Relaxed structures from a DFT study of these cases:
- the etch step (*Si)2SiCl2 + F(g) → (*Si)SiCl2F + *Si• (F• breaking the Si-Si back bond; once the site has reacted with 1 Cl2) on Si(111), with one Cl on each top Si atom
- the etch step F(g) → F (on its neighbour Si), with the surface's Si-Si parted (the first reaction of F• near the Si-Si back bond of (*Si)2SiCl2; once the site has reacted with 1 Cl2) on Si(111), with one Cl on each top Si atom

They can include metastable forms and reference structures, such as a clean host or a free molecule. Learned potentials proposed many of the starting structures, and made any amorphous part.

A slab (Cl11FH9Si54, net moment 1 μB), relaxed in r2SCAN+rVV10 with the first 27 atoms held:
75
Lattice="11.531 0 0 -5.7655 9.9861 0 0 0 27.5" pbc="T T F"
H 1.921 1.11 6
H 5.765 1.11 6
H 9.609 1.11 6
H 0 4.439 6
H 3.843 4.439 6
H 7.687 4.439 6
H -1.922 7.767 6
H 1.921 7.767 6
H 5.765 7.767 6
Si 1.922 1.11 7.495
Si 5.765 1.11 7.495
Si 9.609 1.11 7.495
Si 0 4.438 7.495
Si 3.844 4.438 7.495
Si 7.687 4.438 7.495
Si -1.922 7.767 7.495
Si 1.922 7.767 7.495
Si 5.766 7.767 7.495
Si 0 0 8.28
Si 3.844 0 8.28
Si 7.687 0 8.28
Si -1.922 3.329 8.28
Si 1.922 3.329 8.28
Si 5.766 3.329 8.28
Si -3.844 6.657 8.28
Si 0 6.657 8.28
Si 3.844 6.657 8.28
Si -3.726 6.727 10.53
Si 3.845 0.042 10.648
Si 5.741 3.344 10.646
Si 9.585 3.298 10.635
Si 0.037 6.632 10.647
Si 3.843 6.629 10.645
Si 1.898 9.971 10.631
Si 5.731 9.983 10.632
Si 1.902 3.319 10.665
Si 5.929 5.643 11.231
Si 7.643 2.202 11.423
Si -1.91 5.532 11.358
Si 3.813 8.848 11.415
Si -3.849 8.897 11.357
Si -0.022 8.861 11.424
Si -0.026 2.205 11.459
Si 3.804 2.23 11.556
Si 1.911 5.508 11.56
Cl 4.323 4.716 13.259
Si 6.11 5.744 13.56
Si -2.04 5.529 13.68
Si -3.919 8.782 13.68
Si -0.134 2.144 13.831
Si 7.564 2.165 13.784
Si -0.053 8.831 13.783
Si 3.73 8.786 13.771
Si 3.614 2.105 14.016
Si 1.703 5.412 14.016
Si -1.994 7.726 14.512
Si 5.699 7.785 14.547
Si 1.732 0.896 14.579
Si 9.468 1.017 14.564
Si 5.632 1.061 14.618
Si -0.28 4.382 14.581
Si 7.671 4.375 14.556
Si 1.827 7.674 14.632
Si 3.05 3.983 15.427
Cl 4.668 4.906 16.291
Cl 1.722 0.483 16.59
Cl 9.492 1.043 16.612
Cl 7.699 4.392 16.592
Cl -0.638 4.586 16.592
Cl -1.973 7.74 16.566
Cl 5.732 7.796 16.595
Cl 5.619 0.973 16.692
Cl 1.872 7.788 16.685
Cl 2.152 3.46 17.193
F 6.951 1.874 18.27

A slab (Cl11FH9Si54, net moment 1 μB), relaxed in r2SCAN+rVV10 with the first 27 atoms held:
75
Lattice="11.531 0 0 -5.7655 9.9861 0 0 0 27.5" pbc="T T F"
H 1.921 1.11 6
H 5.765 1.11 6
H 9.609 1.11 6
H 0 4.439 6
H 3.843 4.439 6
H 7.687 4.439 6
H -1.922 7.767 6
H 1.921 7.767 6
H 5.765 7.767 6
Si 1.922 1.11 7.495
Si 5.765 1.11 7.495
Si 9.609 1.11 7.495
Si 0 4.438 7.495
Si 3.844 4.438 7.495
Si 7.687 4.438 7.495
Si -1.922 7.767 7.495
Si 1.922 7.767 7.495
Si 5.766 7.767 7.495
Si 0 0 8.28
Si 3.844 0 8.28
Si 7.687 0 8.28
Si -1.922 3.329 8.28
Si 1.922 3.329 8.28
Si 5.766 3.329 8.28
Si -3.844 6.657 8.28
Si 0 6.657 8.28
Si 3.844 6.657 8.28
Si -3.726 6.726 10.53
Si 3.845 0.042 10.649
Si 5.741 3.343 10.647
Si 9.585 3.298 10.634
Si 0.038 6.632 10.647
Si 3.843 6.629 10.645
Si 1.898 9.971 10.631
Si 5.731 9.982 10.632
Si 1.902 3.319 10.665
Si 5.928 5.642 11.231
Si 7.643 2.202 11.423
Si -1.909 5.531 11.356
Si 3.813 8.848 11.415
Si -3.848 8.896 11.357
Si -0.022 8.86 11.424
Si -0.026 2.204 11.459
Si 3.804 2.23 11.557
Si 1.911 5.508 11.561
Cl 4.32 4.72 13.26
Si 6.111 5.743 13.56
Si -2.038 5.529 13.678
Si -3.917 8.783 13.68
Si -0.134 2.143 13.83
Si 7.565 2.164 13.786
Si -0.051 8.828 13.783
Si 3.732 8.785 13.771
Si 3.615 2.106 14.017
Si 1.705 5.41 14.019
Si -1.994 7.724 14.512
Si 5.701 7.785 14.547
Si 1.733 0.897 14.579
Si 9.468 1.016 14.566
Si 5.632 1.06 14.617
Si -0.279 4.381 14.581
Si 7.673 4.376 14.554
Si 1.829 7.673 14.633
Si 3.054 3.982 15.432
Cl 4.677 4.901 16.289
Cl 1.719 0.486 16.591
Cl 9.485 1.044 16.615
Cl 7.708 4.407 16.591
Cl -0.631 4.576 16.593
Cl -1.972 7.736 16.566
Cl 5.73 7.798 16.595
Cl 5.628 0.953 16.691
Cl 1.875 7.784 16.686
Cl 2.165 3.46 17.203
F 6.904 1.924 18.267

A slab (Cl11FH9Si54, net moment 1 μB), relaxed in r2SCAN+rVV10 with the first 27 atoms held:
75
Lattice="11.531 0 0 -5.7655 9.9861 0 0 0 27.5" pbc="T T F"
H 1.921 1.11 6
H 5.765 1.11 6
H 9.609 1.11 6
H 0 4.439 6
H 3.843 4.439 6
H 7.687 4.439 6
H -1.922 7.767 6
H 1.921 7.767 6
H 5.765 7.767 6
Si 1.922 1.11 7.495
Si 5.765 1.11 7.495
Si 9.609 1.11 7.495
Si 0 4.438 7.495
Si 3.844 4.438 7.495
Si 7.687 4.438 7.495
Si -1.922 7.767 7.495
Si 1.922 7.767 7.495
Si 5.766 7.767 7.495
Si 0 0 8.28
Si 3.844 0 8.28
Si 7.687 0 8.28
Si -1.922 3.329 8.28
Si 1.922 3.329 8.28
Si 5.766 3.329 8.28
Si -3.844 6.657 8.28
Si 0 6.657 8.28
Si 3.844 6.657 8.28
Si 0 0 10.628
Si -1.915 3.316 10.619
Si 3.835 6.64 10.639
Si -3.846 6.663 10.591
Si -0.061 6.676 10.579
Si 1.93 9.972 10.622
Si 3.847 0.07 10.672
Si 1.957 3.309 10.667
Si 5.742 3.308 10.667
Si 1.834 5.568 11.309
Si 0.011 2.222 11.414
Si 7.695 2.206 11.39
Si -1.948 5.538 11.373
Si 5.803 5.547 11.388
Si -3.831 8.874 11.368
Si -0.007 8.876 11.38
Si 3.849 8.86 11.411
Si 3.86 2.251 11.687
Si 1.655 5.641 13.619
Si 7.743 2.136 13.729
Si -1.908 5.5 13.709
Si 6.085 5.613 13.69
Si -3.835 8.801 13.698
Si 0.003 8.788 13.718
Si 0.05 2.176 13.767
Si 3.863 8.81 13.766
Cl 3.626 4.86 13.918
Si 3.931 2.058 14.28
Si 9.666 1.045 14.532
Si 7.788 4.327 14.539
Si -1.924 7.71 14.509
Si 1.915 7.74 14.53
Si 5.803 7.733 14.544
Si 5.922 0.933 14.581
Si 1.891 0.961 14.574
Si -0.05 4.387 14.556
F 2.231 3.693 16.376
Si 3.738 3.186 16.476
Cl 1.495 0.72 16.578
Cl 6.298 0.713 16.594
Cl 9.656 1.082 16.59
Cl 7.892 4.301 16.586
Cl -0.336 4.612 16.574
Cl 2.001 7.516 16.573
Cl -1.932 7.824 16.566
Cl 5.825 7.788 16.598
Cl 4.771 4.872 16.939
Cl 3.862 2.106 18.206

A slab (Cl11FH9Si54, net moment 1 μB), relaxed in r2SCAN+rVV10 with the first 27 atoms held:
75
Lattice="11.531 0 0 -5.7655 9.9861 0 0 0 27.5" pbc="T T F"
H 1.921 1.11 6
H 5.765 1.11 6
H 9.609 1.11 6
H 0 4.439 6
H 3.843 4.439 6
H 7.687 4.439 6
H -1.922 7.767 6
H 1.921 7.767 6
H 5.765 7.767 6
Si 1.922 1.11 7.495
Si 5.765 1.11 7.495
Si 9.609 1.11 7.495
Si 0 4.438 7.495
Si 3.844 4.438 7.495
Si 7.687 4.438 7.495
Si -1.922 7.767 7.495
Si 1.922 7.767 7.495
Si 5.766 7.767 7.495
Si 0 0 8.28
Si 3.844 0 8.28
Si 7.687 0 8.28
Si -1.922 3.329 8.28
Si 1.922 3.329 8.28
Si 5.766 3.329 8.28
Si -3.844 6.657 8.28
Si 0 6.657 8.28
Si 3.844 6.657 8.28
Si 11.491 0.002 10.63
Si 9.58 3.331 10.632
Si 5.776 3.355 10.598
Si -3.795 6.734 10.576
Si -1.906 9.957 10.622
Si 1.903 9.98 10.634
Si 1.904 3.329 10.654
Si 0.06 6.627 10.677
Si 3.824 6.634 10.664
Si 3.854 2.197 11.261
Si 5.852 5.613 11.3
Si -0.03 2.218 11.409
Si 7.651 2.215 11.417
Si -1.928 5.571 11.36
Si -3.859 8.928 11.403
Si 3.811 8.859 11.44
Si 0.003 8.858 11.456
Si 1.952 5.487 11.623
Cl 4.393 4.042 13.476
Si 5.888 5.594 13.631
Si -2.037 5.611 13.684
Si -3.943 8.879 13.747
Si -0.103 2.22 13.751
Si 7.556 2.224 13.771
Si -0.09 8.932 13.82
Si 3.712 8.851 13.806
Si 1.785 5.461 14.103
Si 9.488 1.108 14.53
Si -0.251 4.437 14.519
Si 7.679 4.43 14.532
Si -2.015 7.802 14.532
Si 5.664 7.767 14.519
Si 1.8 7.743 14.653
Si 1.659 1.026 14.759
Si 5.743 1.106 14.83
Si 3.638 2.023 15.555
Si 2.965 4.258 15.955
Cl -0.655 4.455 16.532
Cl 4.682 5.235 16.487
Cl 5.953 7.897 16.549
Cl 9.466 1.187 16.58
Cl 7.673 4.399 16.585
Cl -1.981 7.857 16.591
Cl 6.394 0.673 16.74
Cl 1.017 0.91 16.727
Cl 1.955 7.665 16.711
F 3.73 1.484 17.065
Cl 2.117 4.166 17.828
